Relaxed surfaces of GeFe3Co4 (Im-3m)

Miller indices refer to the conventional cell with roughly a = 5.7 Å. A slab's termination, or an adsorbate's site, needn't be the most stable one. Unless it was free, the lattice is the bulk crystal's, which may come from another functional.

A (110) slab (12 Co, 9 Fe and 3 Ge atoms, net moment 43.5 μB), relaxed in RPBE with the first 12 atoms held:
24
Lattice="5.0014 0 0 -1.6671 4.7154 0 0 0 24.3491" pbc="T T F"
Ge 0 0 5.679
Fe 1.667 2.358 5.841
Co 2.501 0 5.947
Co -0.834 2.358 5.947
Co 0.832 1.176 7.869
Fe 3.337 1.177 7.852
Fe -0.002 3.538 7.852
Co 2.503 3.539 7.869
Fe 0 0 9.904
Co 2.501 0 9.904
Co -0.834 2.358 9.904
Ge 1.667 2.358 9.904
Co 0.833 1.177 11.928
Fe 3.329 1.183 11.945
Fe 0.006 3.533 11.945
Co 2.502 3.538 11.928
Ge 0 0 13.955
Co 2.501 0 13.977
Co -0.834 2.358 13.977
Fe 1.667 2.358 13.995
Co 0.843 1.193 15.89
Co 2.491 3.523 15.89
Fe 3.329 1.183 16.049
Fe 0.005 3.533 16.049

A (110) slab with O added as an adsorbate (36 Co, 27 Fe, 9 Ge and 1 O atoms, net moment 131.4 μB), relaxed in RPBE with the first 36 atoms held:
73
Lattice="-6.6685 4.7154 0 -1.6671 -9.4307 0 0 0 24.3491" pbc="T T F"
Ge -3.334 -4.715 5.679
Ge -5.001 0 5.679
Ge 0 0 5.679
Fe -6.669 -2.358 5.841
Fe -1.667 -2.358 5.841
Fe -3.334 2.358 5.841
Co -2.501 -7.073 5.947
Co -5.835 -4.715 5.947
Co -0.834 -4.715 5.947
Co -4.168 -2.358 5.947
Co -2.501 0 5.947
Co -5.835 2.358 5.947
Co -4.166 -5.891 7.869
Fe -1.67 -5.892 7.852
Co -7.504 -3.539 7.869
Fe -4.999 -3.538 7.852
Co -2.503 -3.539 7.869
Co -5.833 -1.176 7.869
Fe -3.337 -1.177 7.852
Co -0.832 -1.176 7.869
Fe -6.666 1.177 7.852
Co -4.17 1.176 7.869
Fe -1.665 1.177 7.852
Fe -5.004 3.538 7.852
Co -2.501 -7.073 9.904
Co -5.835 -4.715 9.904
Fe -3.334 -4.715 9.904
Co -0.834 -4.715 9.904
Ge -6.669 -2.358 9.904
Co -4.168 -2.358 9.904
Ge -1.667 -2.358 9.904
Fe -5.001 0 9.904
Co -2.501 0 9.904
Fe 0 0 9.904
Co -5.835 2.358 9.904
Ge -3.334 2.358 9.904
Co -4.168 -5.891 11.938
Fe -1.662 -5.898 11.948
Co -7.502 -3.539 11.938
Co -2.505 -3.541 11.927
Co -5.837 -1.183 11.929
Fe -3.33 -1.184 11.941
Co -0.829 -1.174 11.927
Fe -6.673 1.184 11.941
Co -4.166 1.183 11.929
Fe -1.673 1.183 11.948
Fe -6.661 -5.894 11.95
Fe -5.009 -3.536 11.95
Ge -5.001 0 13.938
Ge -1.665 -9.419 13.974
Fe -4.991 -7.068 14.015
Co -2.501 -7.073 13.965
Co -5.835 -4.715 14.014
Ge -3.337 -4.728 13.974
Co -0.834 -4.708 13.969
Fe -6.679 -2.363 14.015
Co -4.169 -2.364 13.972
Fe -1.667 -2.358 13.977
Co -2.5 -0.007 13.969
Co -5.834 2.364 13.972
Co -2.485 -3.507 15.877
Co -5.821 -1.172 15.877
Co -0.849 -1.208 15.877
Co -4.182 1.172 15.877
Co -4.168 -5.908 15.964
Co -7.502 -3.523 15.964
Fe -3.332 -1.195 16.039
Fe -6.671 1.195 16.039
Fe -1.589 -5.798 16.095
Fe -5.005 -3.516 16.054
Fe -1.745 1.082 16.095
Fe -4.998 3.516 16.054
O -2.501 -7.073 17.119

A (110) slab with O added as an adsorbate (36 Co, 27 Fe, 9 Ge and 1 O atoms, net moment 131 μB), relaxed in RPBE with the first 36 atoms held:
73
Lattice="-6.6685 4.7154 0 -1.6671 -9.4307 0 0 0 24.3491" pbc="T T F"
Ge -3.334 -4.715 5.679
Ge -5.001 0 5.679
Ge 0 0 5.679
Fe -6.669 -2.358 5.841
Fe -1.667 -2.358 5.841
Fe -3.334 2.358 5.841
Co -2.501 -7.073 5.947
Co -5.835 -4.715 5.947
Co -0.834 -4.715 5.947
Co -4.168 -2.358 5.947
Co -2.501 0 5.947
Co -5.835 2.358 5.947
Co -4.166 -5.891 7.869
Fe -1.67 -5.892 7.852
Co -7.504 -3.539 7.869
Fe -4.999 -3.538 7.852
Co -2.503 -3.539 7.869
Co -5.833 -1.176 7.869
Fe -3.337 -1.177 7.852
Co -0.832 -1.176 7.869
Fe -6.666 1.177 7.852
Co -4.17 1.176 7.869
Fe -1.665 1.177 7.852
Fe -5.004 3.538 7.852
Co -2.501 -7.073 9.904
Co -5.835 -4.715 9.904
Fe -3.334 -4.715 9.904
Co -0.834 -4.715 9.904
Ge -6.669 -2.358 9.904
Co -4.168 -2.358 9.904
Ge -1.667 -2.358 9.904
Fe -5.001 0 9.904
Co -2.501 0 9.904
Fe 0 0 9.904
Co -5.835 2.358 9.904
Ge -3.334 2.358 9.904
Fe -3.339 -8.242 11.947
Co -4.169 -5.887 11.932
Fe -1.665 -5.894 11.949
Co -7.503 -3.536 11.923
Fe -5.007 -3.53 11.946
Co -2.502 -3.537 11.934
Co -5.835 -1.179 11.93
Fe -3.332 -1.184 11.948
Co -0.839 -1.179 11.932
Co -4.168 1.178 11.924
Fe -5.001 3.531 11.947
Fe -6.677 1.184 11.952
Ge -1.667 -9.42 13.943
Ge -5.008 0.012 13.946
Co -2.504 -7.057 13.982
Co -5.835 -4.714 13.972
Ge -3.329 -4.698 13.973
Co -0.834 -4.717 13.979
Fe -6.682 -2.357 13.992
Co -4.173 -2.353 13.988
Fe -1.673 -2.364 14.012
Co -2.504 0.004 13.973
Co -5.839 2.355 13.987
Fe -3.339 2.359 13.986
Co -4.204 -5.923 15.875
Co -7.513 -3.514 15.886
Co -2.571 -3.492 15.945
Co -5.788 -1.222 15.869
Co -0.831 -1.152 15.869
Co -4.177 1.201 15.883
Fe -6.67 -5.889 16.042
Fe -3.315 -1.161 16.049
Fe -1.683 1.189 16.04
Fe -1.684 -5.91 16.149
Fe -5.039 -3.541 16.051
Fe -6.671 1.217 16.132
O -1.348 -4.342 17.164

A (110) slab (36 Co, 27 Fe and 9 Ge atoms, net moment 131 μB), relaxed in RPBE with the first 36 atoms held:
72
Lattice="-6.6685 4.7154 0 -1.6671 -9.4307 0 0 0 24.3491" pbc="T T F"
Ge -3.334 -4.715 5.679
Ge -5.001 0 5.679
Ge 0 0 5.679
Fe -6.669 -2.358 5.841
Fe -1.667 -2.358 5.841
Fe -3.334 2.358 5.841
Co -2.501 -7.073 5.947
Co -5.835 -4.715 5.947
Co -0.834 -4.715 5.947
Co -4.168 -2.358 5.947
Co -2.501 0 5.947
Co -5.835 2.358 5.947
Co -4.166 -5.891 7.869
Fe -1.67 -5.892 7.852
Co -7.504 -3.539 7.869
Fe -4.999 -3.538 7.852
Co -2.503 -3.539 7.869
Co -5.833 -1.176 7.869
Fe -3.337 -1.177 7.852
Co -0.832 -1.176 7.869
Fe -6.666 1.177 7.852
Co -4.17 1.176 7.869
Fe -1.665 1.177 7.852
Fe -5.004 3.538 7.852
Co -2.501 -7.073 9.904
Co -5.835 -4.715 9.904
Fe -3.334 -4.715 9.904
Co -0.834 -4.715 9.904
Ge -6.669 -2.358 9.904
Co -4.168 -2.358 9.904
Ge -1.667 -2.358 9.904
Fe -5.001 0 9.904
Co -2.501 0 9.904
Fe 0 0 9.904
Co -5.835 2.358 9.904
Ge -3.334 2.358 9.904
Co -4.163 -5.895 11.93
Fe -1.657 -5.901 11.947
Co -7.5 -3.541 11.931
Fe -5.004 -3.535 11.946
Co -2.498 -3.541 11.93
Co -5.83 -1.179 11.93
Fe -3.324 -1.186 11.946
Co -0.828 -1.179 11.93
Fe -6.671 1.181 11.946
Co -4.165 1.175 11.931
Fe -1.669 1.18 11.946
Fe -4.992 3.53 11.946
Fe -4.993 -7.078 13.999
Co -2.493 -7.078 13.981
Co -5.826 -4.72 13.982
Ge -3.326 -4.721 13.958
Fe -6.661 -2.362 13.999
Co -4.16 -2.363 13.98
Fe -1.659 -2.363 13.997
Co -7.494 -0.005 13.981
Ge -4.994 -0.006 13.96
Co -2.493 -0.006 13.981
Co -5.827 2.351 13.98
Ge -6.66 4.71 13.96
Co -4.165 -5.913 15.897
Co -7.482 -3.531 15.897
Co -2.479 -3.532 15.894
Co -5.834 -1.198 15.897
Co -0.832 -1.2 15.896
Co -4.147 1.185 15.897
Fe -1.652 -5.906 16.057
Fe -4.995 -3.538 16.057
Fe -3.319 -1.192 16.056
Fe -6.662 1.176 16.056
Fe -1.661 1.175 16.056
Fe -4.985 3.525 16.056
